Relaxed structures from a DFT study of Mo on Rh's site at the 1/2⟨110⟩ 60° dislocation in Rh (Fm-3m)

They can include metastable forms and reference structures, such as a clean host or a free molecule. Learned potentials proposed many of the starting structures, and made any amorphous part.

The defect in the dipole's cell (MoRh629), relaxed in PBEsol with the first 429 atoms held:
630
Lattice="40.6923 0 -0.6684 1.2043 26.2167 0.6924 0 0 8.0214" pbc="T T T"
Rh 19.523 1.009 -0.283
Rh 21.156 3.115 -0.21
Rh 19.806 7.525 -0.113
Rh 23.121 18.385 0.141
Rh 27.5 18.365 0.097
Rh 2.021 7.829 0.24
Rh 25.531 20.588 0.215
Rh 30.449 20.615 0.274
Rh 27.092 22.721 0.34
Rh 22.22 22.829 0.285
Rh 23.88 24.935 0.37
Rh 31.973 22.773 0.484
Rh 35.343 20.712 0.672
Rh 36.815 22.917 0.705
Rh 2.701 1.299 0.774
Rh 40.088 20.876 0.786
Rh 41.566 23.092 0.764
Rh 7.524 1.367 0.937
Rh 4.237 3.482 0.891
Rh 40.325 14.306 0.942
Rh 38.699 18.637 0.91
Rh 17.13 1.117 1.041
Rh 12.33 1.321 1.006
Rh 9.119 3.534 1.036
Rh 37.264 16.377 1.008
Rh 21.91 0.917 1.071
Rh 18.78 3.206 1.115
Rh 13.991 3.427 1.091
Rh 5.761 5.64 1.101
Rh 34.191 18.426 1.138
Rh 20.435 5.313 1.179
Rh 15.682 5.508 1.171
Rh 10.679 5.668 1.161
Rh 17.535 7.624 1.223
Rh 13.092 7.872 1.235
Rh 8.712 7.89 1.279
Rh 19.139 9.757 1.275
Rh 14.644 9.988 1.295
Rh 10.167 10.113 1.344
Rh 20.701 11.896 1.32
Rh 16.198 12.118 1.341
Rh 4.257 7.856 1.431
Rh 5.706 10.07 1.444
Rh 7.198 12.293 1.428
Rh 11.697 12.292 1.371
Rh 22.263 14.033 1.359
Rh 17.765 14.255 1.383
Rh 13.247 14.443 1.402
Rh 8.709 14.504 1.432
Rh 23.808 16.174 1.398
Rh 19.325 16.389 1.43
Rh 14.805 16.59 1.442
Rh 29.72 18.397 1.384
Rh 2.382 25.305 1.436
Rh 2.685 12.212 1.54
Rh 4.172 14.444 1.496
Rh 1.112 16.556 1.548
Rh 5.676 16.668 1.478
Rh 10.244 16.691 1.451
Rh 25.307 18.332 1.461
Rh 20.916 18.511 1.486
Rh 16.405 18.732 1.489
Rh 2.59 18.792 1.498
Rh 7.199 18.879 1.478
Rh 11.812 18.861 1.483
Rh 22.987 20.644 1.546
Rh 18.137 20.854 1.539
Rh 4.077 21.012 1.474
Rh 13.427 21.012 1.526
Rh 8.749 21.069 1.501
Rh 5.6 23.218 1.488
Rh 7.151 25.407 1.544
Rh 1.209 9.975 1.613
Rh 28.017 20.592 1.568
Rh 24.642 22.739 1.644
Rh 19.818 22.943 1.608
Rh 15.054 23.141 1.586
Rh 10.326 23.24 1.551
Rh 11.919 25.398 1.622
Rh 32.883 20.661 1.745
Rh 29.538 22.744 1.726
Rh 26.279 24.889 1.735
Rh 21.478 25.03 1.687
Rh 16.687 25.248 1.658
Rh 34.413 22.821 1.972
Rh 0.304 1.219 2.051
Rh 1.797 3.434 2.077
Rh 37.731 20.793 2.1
Rh 39.194 23.009 2.075
Rh 40.692 25.222 2.07
Rh 5.11 1.342 2.204
Rh 40.986 18.722 2.196
Rh 9.931 1.367 2.315
Rh 6.673 3.512 2.323
Rh 3.327 5.594 2.303
Rh 41.111 12.137 2.288
Rh 39.531 16.474 2.272
Rh 36.434 18.532 2.334
Rh 19.523 1.009 2.391
Rh 14.732 1.227 2.363
Rh 16.392 3.313 2.441
Rh 11.568 3.517 2.406
Rh 21.156 3.115 2.464
Rh 18.073 5.403 2.511
Rh 13.223 5.612 2.504
Rh 8.193 5.663 2.482
Rh 19.806 7.525 2.561
Rh 15.296 7.746 2.563
Rh 10.905 7.923 2.589
Rh 16.886 9.868 2.619
Rh 31.955 18.4 2.62
Rh 6.492 7.859 2.666
Rh 7.936 10.096 2.723
Rh 12.404 10.082 2.652
Rh 18.446 12.002 2.666
Rh 13.949 12.223 2.691
Rh 9.446 12.31 2.731
Rh 20.013 14.139 2.709
Rh 15.511 14.36 2.73
Rh 4.946 12.263 2.812
Rh 6.442 14.485 2.795
Rh 10.978 14.492 2.751
Rh 21.568 16.268 2.755
Rh 17.072 16.499 2.775
Rh 3.393 16.621 2.843
Rh 7.96 16.694 2.798
Rh 12.528 16.655 2.783
Rh 23.121 18.385 2.815
Rh 27.5 18.365 2.771
Rh 18.676 18.633 2.826
Rh 4.893 18.845 2.82
Rh 14.114 18.809 2.823
Rh 9.506 18.885 2.816
Rh 1.739 20.95 2.801
Rh 6.413 21.054 2.822
Rh 3.238 23.165 2.794
Rh 4.764 25.371 2.82
Rh 2.021 7.829 2.913
Rh 3.464 10.04 2.855
Rh 1.901 14.385 2.884
Rh 25.531 20.588 2.889
Rh 30.449 20.615 2.948
Rh 20.527 20.749 2.879
Rh 15.775 20.943 2.871
Rh 11.086 21.055 2.852
Rh 17.43 23.051 2.935
Rh 7.963 23.243 2.859
Rh 12.687 23.206 2.908
Rh 9.538 25.418 2.928
Rh 27.092 22.721 3.014
Rh 22.22 22.829 2.959
Rh 23.88 24.935 3.044
Rh 19.08 25.14 3.009
Rh 14.3 25.339 2.979
Rh 31.973 22.773 3.157
Rh 35.343 20.712 3.346
Rh 2.701 1.299 3.447
Rh 36.815 22.917 3.379
Rh 41.566 23.092 3.438
Rh 40.088 20.876 3.459
Rh 7.524 1.367 3.611
Rh 4.237 3.482 3.565
Rh 40.325 14.306 3.616
Rh 38.699 18.637 3.584
Rh 21.91 0.917 3.744
Rh 17.13 1.117 3.714
Rh 12.33 1.321 3.679
Rh 9.119 3.534 3.71
Rh 37.264 16.377 3.682
Rh 18.78 3.206 3.788
Rh 13.991 3.427 3.765
Rh 15.682 5.508 3.845
Rh 5.761 5.64 3.775
Rh 10.679 5.668 3.835
Rh 34.191 18.426 3.811
Rh 20.435 5.313 3.852
Rh 17.535 7.624 3.897
Rh 13.092 7.872 3.909
Rh 19.139 9.757 3.949
Rh 8.712 7.89 3.953
Rh 14.644 9.988 3.969
Rh 10.167 10.113 4.018
Rh 20.7 11.896 3.994
Rh 16.198 12.118 4.015
Rh 11.697 12.292 4.044
Rh 22.263 14.033 4.033
Rh 4.257 7.856 4.105
Rh 5.706 10.07 4.117
Rh 7.198 12.293 4.102
Rh 17.765 14.255 4.057
Rh 13.247 14.443 4.076
Rh 8.709 14.504 4.106
Rh 23.808 16.174 4.072
Rh 19.325 16.389 4.104
Rh 14.805 16.59 4.116
Rh 10.244 16.691 4.125
Rh 25.307 18.332 4.135
Rh 29.72 18.397 4.058
Rh 4.077 21.012 4.148
Rh 2.382 25.305 4.11
Rh 2.685 12.212 4.213
Rh 4.172 14.444 4.17
Rh 1.112 16.556 4.222
Rh 5.676 16.668 4.152
Rh 20.916 18.511 4.16
Rh 16.405 18.732 4.162
Rh 2.59 18.792 4.172
Rh 7.199 18.879 4.152
Rh 11.812 18.861 4.156
Rh 22.987 20.644 4.22
Rh 28.017 20.592 4.242
Rh 18.137 20.854 4.213
Rh 13.427 21.012 4.2
Rh 8.749 21.069 4.175
Rh 5.6 23.218 4.161
Rh 10.326 23.24 4.225
Rh 7.151 25.407 4.217
Rh 1.209 9.975 4.286
Rh 24.642 22.739 4.318
Rh 19.818 22.943 4.282
Rh 15.054 23.141 4.26
Rh 16.687 25.248 4.332
Rh 11.919 25.398 4.295
Rh 32.883 20.661 4.419
Rh 29.538 22.744 4.4
Rh 26.279 24.889 4.408
Rh 21.478 25.03 4.36
Rh 34.413 22.821 4.646
Rh 0.304 1.219 4.725
Rh 39.194 23.009 4.749
Rh 40.692 25.222 4.744
Rh 1.797 3.434 4.751
Rh 37.731 20.793 4.774
Rh 5.11 1.342 4.877
Rh 39.531 16.474 4.946
Rh 40.986 18.722 4.87
Rh 14.732 1.227 5.036
Rh 9.931 1.367 4.989
Rh 6.672 3.512 4.996
Rh 3.327 5.594 4.977
Rh 41.111 12.137 4.962
Rh 36.434 18.532 5.008
Rh 19.523 1.009 5.065
Rh 21.156 3.115 5.138
Rh 16.392 3.313 5.115
Rh 11.568 3.517 5.079
Rh 18.073 5.403 5.184
Rh 13.223 5.612 5.177
Rh 8.193 5.663 5.156
Rh 19.806 7.525 5.234
Rh 15.296 7.746 5.237
Rh 6.492 7.859 5.34
Rh 10.905 7.923 5.263
Rh 16.886 9.868 5.293
Rh 12.404 10.082 5.325
Rh 18.446 12.002 5.34
Rh 31.955 18.4 5.294
Rh 7.936 10.096 5.397
Rh 13.949 12.223 5.365
Rh 9.446 12.31 5.404
Rh 20.013 14.139 5.382
Rh 15.511 14.36 5.403
Rh 10.978 14.492 5.425
Rh 21.568 16.268 5.429
Rh 17.072 16.499 5.448
Rh 27.5 18.365 5.445
Rh 3.464 10.04 5.529
Rh 4.946 12.263 5.486
Rh 6.442 14.485 5.469
Rh 3.393 16.621 5.517
Rh 7.96 16.694 5.472
Rh 12.528 16.655 5.456
Rh 23.121 18.385 5.488
Rh 18.676 18.633 5.5
Rh 4.893 18.845 5.494
Rh 14.114 18.809 5.497
Rh 9.506 18.885 5.49
Rh 1.739 20.95 5.475
Rh 15.775 20.943 5.544
Rh 6.413 21.054 5.496
Rh 11.086 21.055 5.526
Rh 3.238 23.165 5.468
Rh 7.963 23.243 5.533
Rh 4.764 25.371 5.494
Rh 2.021 7.829 5.587
Rh 1.901 14.385 5.557
Rh 25.531 20.588 5.563
Rh 30.449 20.615 5.622
Rh 20.527 20.749 5.552
Rh 22.22 22.829 5.633
Rh 17.43 23.051 5.608
Rh 12.687 23.206 5.582
Rh 9.538 25.418 5.602
Rh 27.091 22.721 5.688
Rh 23.88 24.935 5.718
Rh 19.08 25.14 5.682
Rh 14.3 25.339 5.653
Rh 31.973 22.773 5.831
Rh 35.343 20.712 6.02
Rh 2.701 1.299 6.121
Rh 40.088 20.876 6.133
Rh 36.815 22.917 6.052
Rh 41.566 23.092 6.112
Rh 4.237 3.482 6.239
Rh 7.524 1.367 6.284
Rh 40.325 14.306 6.29
Rh 38.699 18.637 6.258
Rh 21.91 0.917 6.418
Rh 17.13 1.117 6.388
Rh 12.33 1.321 6.353
Rh 13.991 3.427 6.438
Rh 9.119 3.534 6.383
Rh 5.761 5.64 6.449
Rh 37.264 16.377 6.356
Rh 18.78 3.206 6.462
Rh 20.435 5.313 6.526
Rh 15.682 5.508 6.518
Rh 10.679 5.668 6.509
Rh 34.191 18.426 6.485
Rh 17.535 7.624 6.571
Rh 8.712 7.89 6.627
Rh 13.092 7.872 6.583
Rh 19.139 9.757 6.622
Rh 14.644 9.988 6.643
Rh 10.167 10.113 6.691
Rh 20.701 11.896 6.667
Rh 16.198 12.118 6.689
Rh 11.697 12.292 6.718
Rh 22.263 14.033 6.706
Rh 17.765 14.255 6.731
Rh 23.808 16.174 6.746
Rh 29.72 18.397 6.731
Rh 4.257 7.856 6.778
Rh 5.706 10.071 6.791
Rh 7.198 12.293 6.775
Rh 4.172 14.444 6.843
Rh 13.247 14.443 6.75
Rh 8.709 14.504 6.78
Rh 19.325 16.389 6.778
Rh 14.805 16.59 6.79
Rh 5.676 16.668 6.826
Rh 10.244 16.691 6.799
Rh 25.307 18.332 6.808
Rh 20.916 18.511 6.834
Rh 16.405 18.732 6.836
Rh 2.59 18.792 6.846
Rh 7.199 18.879 6.826
Rh 11.812 18.861 6.83
Rh 4.077 21.012 6.821
Rh 8.749 21.069 6.848
Rh 5.6 23.218 6.835
Rh 2.382 25.305 6.784
Rh 2.685 12.212 6.887
Rh 1.112 16.556 6.895
Rh 22.987 20.644 6.893
Rh 28.017 20.592 6.915
Rh 18.137 20.854 6.886
Rh 13.427 21.012 6.874
Rh 15.054 23.141 6.934
Rh 10.326 23.24 6.898
Rh 7.151 25.407 6.891
Rh 1.209 9.975 6.96
Rh 24.642 22.739 6.991
Rh 19.818 22.943 6.956
Rh 21.478 25.03 7.035
Rh 16.687 25.248 7.006
Rh 11.919 25.398 6.969
Rh 32.883 20.661 7.092
Rh 29.538 22.743 7.074
Rh 26.279 24.889 7.082
Rh 34.413 22.821 7.319
Rh 0.304 1.219 7.398
Rh 1.797 3.434 7.424
Rh 37.731 20.793 7.447
Rh 39.194 23.009 7.422
Rh 40.692 25.222 7.417
Rh 40.986 18.722 7.544
Rh 5.11 1.342 7.551
Rh 41.111 12.137 7.635
Rh 39.531 16.474 7.62
Rh 14.732 1.227 7.71
Rh 9.931 1.367 7.662
Rh 6.672 3.512 7.67
Rh 3.327 5.594 7.651
Rh 36.434 18.532 7.681
Rh 16.392 3.313 7.788
Rh 11.568 3.517 7.753
Rh 8.193 5.663 7.829
Rh 18.073 5.403 7.858
Rh 13.223 5.612 7.851
Rh 15.296 7.746 7.911
Rh 10.905 7.924 7.936
Rh 6.492 7.859 8.014
Rh 16.886 9.868 7.967
Rh 12.404 10.082 7.999
Rh 18.446 12.002 8.014
Rh 13.949 12.223 8.038
Rh 31.955 18.4 7.967
Rh 7.936 10.096 8.07
Rh 9.446 12.31 8.078
Rh 20.013 14.139 8.057
Rh 15.511 14.36 8.078
Rh 6.442 14.485 8.143
Rh 10.978 14.492 8.1
Rh 21.568 16.268 8.102
Rh 17.072 16.499 8.123
Rh 7.96 16.694 8.146
Rh 12.528 16.655 8.131
Rh 1.739 20.95 8.149
Rh 3.238 23.165 8.142
Rh 3.464 10.04 8.202
Rh 4.946 12.263 8.16
Rh 1.901 14.385 8.232
Rh 3.393 16.621 8.191
Rh 18.676 18.633 8.174
Rh 4.893 18.845 8.168
Rh 14.114 18.809 8.171
Rh 9.506 18.885 8.164
Rh 20.527 20.749 8.227
Rh 15.775 20.943 8.219
Rh 6.413 21.054 8.171
Rh 11.086 21.055 8.2
Rh 7.963 23.243 8.207
Rh 4.764 25.371 8.168
Rh 17.43 23.051 8.283
Rh 12.687 23.206 8.256
Rh 14.3 25.339 8.327
Rh 9.538 25.418 8.276
Rh 19.08 25.14 8.357
Rh 39.64 9.878 -0.3
Rh 29.059 0.847 -0.169
Rh 24.289 0.857 -0.247
Rh 25.883 3.015 -0.176
Rh 22.783 5.243 -0.15
Rh 38.208 7.617 -0.2
Rh 35.098 9.697 -0.17
Rh 36.581 11.949 -0.235
Rh 33.526 14.044 -0.164
Rh 33.83 0.946 -0.058
Rh 30.61 3.038 -0.111
Rh 35.335 3.163 -0.057
Rh 27.463 5.188 -0.124
Rh 32.131 5.251 -0.091
Rh 36.814 5.38 -0.079
Rh 24.395 7.395 -0.105
Rh 29.02 7.377 -0.094
Rh 33.613 7.461 -0.113
Rh 25.968 9.563 -0.076
Rh 30.535 9.578 -0.096
Rh 21.406 9.666 -0.066
Rh 27.504 11.75 -0.056
Rh 32.038 11.807 -0.117
Rh 38.601 1.123 0.006
Rh 40.089 3.337 0.003
Rh 22.964 11.813 -0.026
Rh 24.514 13.965 0.006
Rh 29.013 13.965 -0.049
Rh 26.045 16.142 0.033
Rh 28.685 24.887 0.438
Rh 33.509 24.954 0.602
Rh 0.867 5.543 0.703
Rh 38.302 25.13 0.701
Rh 40.471 7.723 1.048
Rh 38.846 12.044 1.031
Rh 26.67 0.835 1.121
Rh 23.523 3.05 1.141
Rh 37.372 9.78 1.109
Rh 35.794 14.12 1.094
Rh 31.446 0.886 1.229
Rh 28.232 2.996 1.189
Rh 25.127 5.202 1.197
Rh 29.807 5.212 1.228
Rh 34.475 5.303 1.249
Rh 22.095 7.447 1.226
Rh 26.704 7.37 1.234
Mo 31.318 7.407 1.23
Rh 35.919 7.534 1.185
Rh 32.811 9.621 1.207
Rh 34.32 11.888 1.165
Rh 31.266 13.988 1.238
Rh 32.747 16.215 1.196
Rh 36.212 1.032 1.311
Rh 32.971 3.089 1.256
Rh 37.709 3.246 1.306
Rh 39.173 5.461 1.281
Rh 23.683 9.601 1.267
Rh 28.248 9.563 1.252
Rh 25.233 11.763 1.298
Rh 29.769 11.77 1.255
Rh 26.764 13.945 1.32
Rh 28.275 16.161 1.327
Rh 31.099 24.912 1.845
Rh 35.906 25.034 1.999
Rh 24.289 0.858 2.428
Rh 39.64 9.878 2.373
Rh 36.582 11.948 2.441
Rh 38.06 14.212 2.351
Rh 35.003 16.28 2.438
Rh 29.06 0.847 2.506
Rh 25.882 3.015 2.499
Rh 22.783 5.243 2.523
Rh 27.463 5.188 2.548
Rh 33.613 7.462 2.545
Rh 38.207 7.617 2.47
Rh 35.098 9.699 2.501
Rh 33.526 14.044 2.512
Rh 33.829 0.946 2.611
Rh 30.611 3.037 2.561
Rh 35.335 3.163 2.617
Rh 32.131 5.251 2.568
Rh 36.814 5.38 2.595
Rh 24.395 7.395 2.565
Rh 29.02 7.377 2.564
Rh 25.968 9.563 2.598
Rh 30.536 9.576 2.562
Rh 21.406 9.666 2.607
Rh 27.504 11.75 2.618
Rh 22.964 11.813 2.647
Rh 32.038 11.808 2.553
Rh 29.014 13.965 2.621
Rh 30.507 16.185 2.606
Rh 38.601 1.123 2.68
Rh 40.089 3.337 2.676
Rh 24.514 13.965 2.68
Rh 26.045 16.142 2.706
Rh 28.685 24.887 3.112
Rh 33.508 24.954 3.275
Rh 0.868 5.543 3.376
Rh 38.302 25.131 3.375
Rh 40.469 7.723 3.724
Rh 38.846 12.044 3.705
Rh 26.673 0.838 3.795
Rh 23.521 3.049 3.815
Rh 37.375 9.781 3.783
Rh 34.309 11.868 3.838
Rh 35.793 14.117 3.768
Rh 31.445 0.882 3.902
Rh 28.248 3.014 3.862
Rh 32.981 3.073 3.939
Rh 25.122 5.2 3.871
Rh 29.799 5.203 3.904
Rh 34.469 5.305 3.924
Rh 22.097 7.447 3.901
Rh 26.686 7.371 3.917
Rh 31.318 7.41 3.873
Rh 35.935 7.532 3.867
Rh 23.682 9.602 3.94
Rh 28.252 9.561 3.928
Rh 32.817 9.632 3.883
Rh 29.763 11.788 3.938
Rh 31.267 13.994 3.912
Rh 32.747 16.216 3.869
Rh 36.213 1.032 3.984
Rh 37.71 3.246 3.979
Rh 39.175 5.461 3.954
Rh 25.232 11.764 3.971
Rh 26.764 13.946 3.993
Rh 28.276 16.159 4.001
Rh 31.099 24.912 4.519
Rh 35.905 25.036 4.674
Rh 39.642 9.879 5.047
Rh 38.059 14.212 5.025
Rh 24.29 0.858 5.101
Rh 38.21 7.617 5.145
Rh 36.579 11.948 5.114
Rh 35.003 16.279 5.112
Rh 29.059 0.848 5.179
Rh 25.884 3.016 5.172
Rh 30.614 3.04 5.236
Rh 22.781 5.242 5.197
Rh 27.463 5.19 5.222
Rh 32.135 5.244 5.249
Rh 24.393 7.395 5.241
Rh 29.013 7.379 5.246
Rh 33.619 7.461 5.227
Rh 30.533 9.586 5.245
Rh 35.098 9.694 5.176
Rh 32.036 11.808 5.228
Rh 33.526 14.042 5.184
Rh 33.831 0.945 5.288
Rh 35.341 3.162 5.291
Rh 36.819 5.376 5.269
Rh 25.965 9.567 5.272
Rh 21.405 9.667 5.281
Rh 22.964 11.813 5.321
Rh 27.499 11.752 5.292
Rh 29.012 13.968 5.297
Rh 30.507 16.188 5.281
Rh 38.601 1.124 5.354
Rh 40.089 3.337 5.35
Rh 24.514 13.964 5.353
Rh 26.044 16.142 5.38
Rh 28.685 24.888 5.786
Rh 33.508 24.953 5.949
Rh 38.304 25.13 6.049
Rh 0.869 5.543 6.051
Rh 40.47 7.723 6.395
Rh 38.846 12.044 6.378
Rh 35.793 14.117 6.442
Rh 26.673 0.838 6.468
Rh 23.522 3.049 6.489
Rh 28.248 3.014 6.539
Rh 25.122 5.2 6.545
Rh 35.935 7.533 6.523
Rh 37.375 9.782 6.457
Rh 34.309 11.869 6.516
Rh 32.747 16.216 6.543
Rh 31.445 0.882 6.577
Rh 32.98 3.073 6.595
Rh 29.798 5.203 6.572
Rh 34.47 5.306 6.593
Rh 39.175 5.461 6.63
Rh 22.097 7.447 6.573
Rh 26.687 7.371 6.573
Rh 31.317 7.409 6.608
Rh 23.682 9.602 6.615
Rh 28.252 9.56 6.596
Rh 32.816 9.632 6.552
Rh 25.232 11.764 6.647
Rh 29.765 11.789 6.595
Rh 31.267 13.994 6.586
Rh 36.213 1.032 6.66
Rh 37.71 3.246 6.654
Rh 26.764 13.946 6.668
Rh 28.276 16.159 6.674
Rh 31.099 24.912 7.193
Rh 35.905 25.035 7.345
Rh 38.059 14.212 7.698
Rh 35.003 16.281 7.785
Rh 30.507 16.185 7.955

The defect in the perfect supercell (MoRh242), relaxed in PBEsol with the first 39 atoms held:
243
Lattice="20.8401 0 1.3369 11.5778 19.6482 1.3369 0 0 8.0214" pbc="T T T"
Rh 6.947 6.549 1.337
Rh 8.49 8.733 1.337
Rh 7.719 4.366 2.674
Rh 9.262 6.549 2.674
Rh 6.175 8.733 2.674
Rh 10.806 8.733 2.674
Rh 24.699 8.733 2.674
Rh 16.981 10.916 2.674
Rh 21.612 10.916 2.674
Rh 18.525 13.099 2.674
Rh 20.068 15.282 2.674
Rh 6.947 6.549 4.011
Rh 8.49 8.733 4.011
Rh 19.296 10.916 4.011
Rh 20.84 13.099 4.011
Rh 7.719 4.366 5.348
Rh 9.262 6.549 5.348
Rh 6.175 8.733 5.348
Rh 10.806 8.733 5.348
Rh 24.699 8.733 5.348
Rh 16.981 10.916 5.348
Rh 21.612 10.916 5.348
Rh 18.525 13.099 5.348
Rh 20.068 15.282 5.348
Rh 6.947 6.549 6.685
Rh 8.49 8.733 6.685
Rh 19.296 10.916 6.685
Rh 20.84 13.099 6.685
Rh 7.719 4.366 8.021
Rh 9.262 6.549 8.021
Rh 6.175 8.733 8.021
Rh 10.806 8.733 8.021
Rh 24.699 8.733 8.021
Rh 16.981 10.916 8.021
Rh 21.612 10.916 8.021
Rh 18.525 13.099 8.021
Rh 20.068 15.282 8.021
Rh 19.296 10.916 9.358
Rh 20.84 13.099 9.358
Rh 2.333 0 1.345
Rh 6.946 0 1.338
Rh 11.575 0 1.336
Rh 16.216 0.001 1.329
Rh 3.861 2.185 1.337
Rh 8.491 2.183 1.337
Rh 13.123 2.182 1.337
Rh 17.754 2.175 1.33
Rh 5.404 4.368 1.337
Rh 10.034 4.367 1.337
Rh 14.667 4.365 1.337
Rh 11.577 6.55 1.337
Rh 16.208 6.552 1.335
Rh 13.122 8.732 1.336
Rh 10.034 10.915 1.337
Rh 14.665 10.917 1.337
Rh 11.579 13.096 1.336
Rh 13.12 15.283 1.337
Rh 18.525 0.001 2.642
Rh -0.001 -0.001 2.674
Rh 4.637 0 2.674
Rh 9.262 -0.001 2.675
Rh 13.874 0.001 2.683
Rh 1.543 2.18 2.673
Rh 6.178 2.185 2.673
Rh 10.804 2.184 2.673
Rh 15.439 2.181 2.676
Rh 20.067 2.182 2.676
Rh 3.088 4.367 2.674
Rh 12.349 4.367 2.673
Rh 16.974 4.384 2.683
Rh 21.611 4.365 2.672
Rh 4.631 6.55 2.674
Rh 23.156 6.55 2.674
Rh 13.892 6.551 2.673
Rh 18.525 6.552 2.673
Rh 15.437 8.732 2.675
Rh 20.069 8.734 2.674
Rh 7.718 10.915 2.674
Rh 12.35 10.916 2.675
Rh 26.243 10.915 2.674
Rh 9.261 13.097 2.674
Rh 13.895 13.098 2.673
Rh 23.154 13.098 2.675
Rh 27.787 13.097 2.675
Rh 10.812 15.265 2.683
Rh 15.438 15.282 2.673
Rh 24.697 15.282 2.675
Rh 29.331 15.284 2.673
Rh 12.348 17.466 2.676
Rh 16.982 17.464 2.673
Rh 21.611 17.464 2.674
Rh 26.244 17.467 2.674
Rh 30.872 17.473 2.667
Rh 2.335 0 4.002
Rh 6.947 0.001 4.01
Rh 11.572 0 4.011
Rh 16.21 0.002 4.01
Rh 3.861 2.185 4.01
Rh 8.49 2.184 4.011
Rh 13.12 2.187 4.01
Rh 17.751 2.182 4.011
Rh 5.404 4.367 4.011
Rh 10.034 4.367 4.011
Rh 14.662 4.367 4.011
Rh 19.294 4.364 4.011
Rh 20.84 6.55 4.01
Rh 11.577 6.551 4.011
Rh 16.207 6.555 4.011
Rh 13.121 8.734 4.011
Rh 17.754 8.735 4.011
Rh 22.384 8.733 4.011
Rh 10.033 10.913 4.011
Rh 14.666 10.915 4.011
Rh 23.927 10.916 4.011
Rh 11.58 13.094 4.011
Rh 16.21 13.098 4.011
Rh 25.471 13.099 4.011
Rh 13.125 15.281 4.011
Rh 17.753 15.281 4.011
Rh 22.383 15.281 4.011
Rh 27.016 15.284 4.009
Rh 14.667 17.462 4.011
Rh 19.297 17.464 4.011
Rh 23.926 17.463 4.011
Rh 28.559 17.467 4.014
Rh 4.634 0.001 5.349
Rh 9.264 0 5.347
Rh 13.876 0.001 5.339
Rh 1.543 2.182 5.348
Rh 6.176 2.184 5.348
Rh 10.805 2.184 5.348
Rh 15.439 2.182 5.345
Rh 20.068 2.182 5.344
Rh 3.09 4.367 5.347
Rh 12.349 4.367 5.348
Rh 16.975 4.384 5.339
Rh 21.611 4.365 5.349
Rh 23.156 6.55 5.347
Rh 4.633 6.551 5.347
Rh 13.892 6.551 5.349
Rh 18.526 6.552 5.348
Rh 15.437 8.732 5.347
Rh 20.069 8.734 5.348
Rh 7.718 10.915 5.348
Rh 12.349 10.916 5.347
Rh 26.243 10.916 5.348
Rh 9.262 13.097 5.348
Rh 13.895 13.098 5.349
Rh 23.156 13.099 5.348
Rh 27.787 13.099 5.348
Rh 10.813 15.265 5.339
Rh 15.438 15.281 5.349
Rh 24.699 15.282 5.348
Rh 29.334 15.285 5.348
Rh 12.348 17.468 5.345
Rh 16.983 17.464 5.348
Rh 21.609 17.463 5.348
Rh 26.244 17.469 5.348
Rh 30.876 17.467 5.348
Rh 18.524 0 5.379
Rh 2.316 0.001 6.684
Rh 6.947 0 6.685
Rh 11.576 0 6.686
Rh 16.217 0.001 6.692
Rh 20.833 -0.001 6.692
Rh 3.857 2.183 6.684
Rh 8.491 2.182 6.684
Rh 13.124 2.182 6.684
Rh 17.756 2.176 6.691
Rh 5.403 4.367 6.684
Rh 10.033 4.366 6.685
Rh 14.667 4.366 6.684
Rh 19.296 4.365 6.685
Rh 11.577 6.55 6.685
Rh 16.208 6.553 6.686
Rh 20.84 6.551 6.684
Rh 13.122 8.732 6.685
Rh 17.753 8.734 6.685
Rh 22.384 8.734 6.684
Rh 10.034 10.915 6.685
Rh 14.665 10.917 6.685
Rh 23.928 10.916 6.685
Rh 11.579 13.097 6.686
Rh 16.209 13.099 6.685
Rh 25.471 13.099 6.685
Rh 13.12 15.283 6.684
Rh 17.753 15.282 6.685
Rh 22.383 15.281 6.685
Rh 27.016 15.284 6.686
Rh 14.664 17.467 6.684
Rh 19.296 17.466 6.685
Rh 23.925 17.464 6.685
Rh 28.56 17.467 6.683
Rh 4.633 0 8.02
Rh 9.262 0 8.021
Rh 13.893 0 8.022
Mo 18.524 0 8.021
Rh 1.543 2.183 8.02
Rh 6.176 2.184 8.021
Rh 10.806 2.184 8.021
Rh 15.435 2.185 8.021
Rh 20.06 2.171 8.02
Rh 3.09 4.367 8.022
Rh 12.35 4.366 8.021
Rh 16.982 4.367 8.021
Rh 21.624 4.384 8.021
Rh 13.893 6.549 8.021
Rh 18.525 6.548 8.021
Rh 4.633 6.551 8.022
Rh 23.157 6.552 8.021
Rh 15.437 8.734 8.021
Rh 20.069 8.733 8.021
Rh 7.718 10.916 8.022
Rh 12.35 10.915 8.021
Rh 26.244 10.916 8.021
Rh 9.262 13.101 8.022
Rh 13.894 13.1 8.022
Rh 23.154 13.098 8.021
Rh 27.788 13.098 8.021
Rh 10.805 15.282 8.022
Rh 15.437 15.283 8.022
Rh 24.698 15.282 8.021
Rh 29.331 15.283 8.023
Rh 12.352 17.463 8.022
Rh 16.981 17.465 8.022
Rh 21.611 17.465 8.022
Rh 26.244 17.466 8.023
Rh 30.873 17.474 8.029
Rh 20.832 0 9.351
Rh 19.296 4.366 9.357
Rh 20.839 6.551 9.359
Rh 17.753 8.734 9.358
Rh 22.383 8.733 9.359
Rh 23.929 10.918 9.358
Rh 16.21 13.099 9.358
Rh 25.47 13.097 9.359
Rh 17.754 15.282 9.358
Rh 22.383 15.282 9.358
Rh 27.003 15.266 9.359
Rh 14.663 17.467 9.359
Rh 19.297 17.466 9.359
Rh 23.93 17.465 9.359
Rh 28.567 17.477 9.36
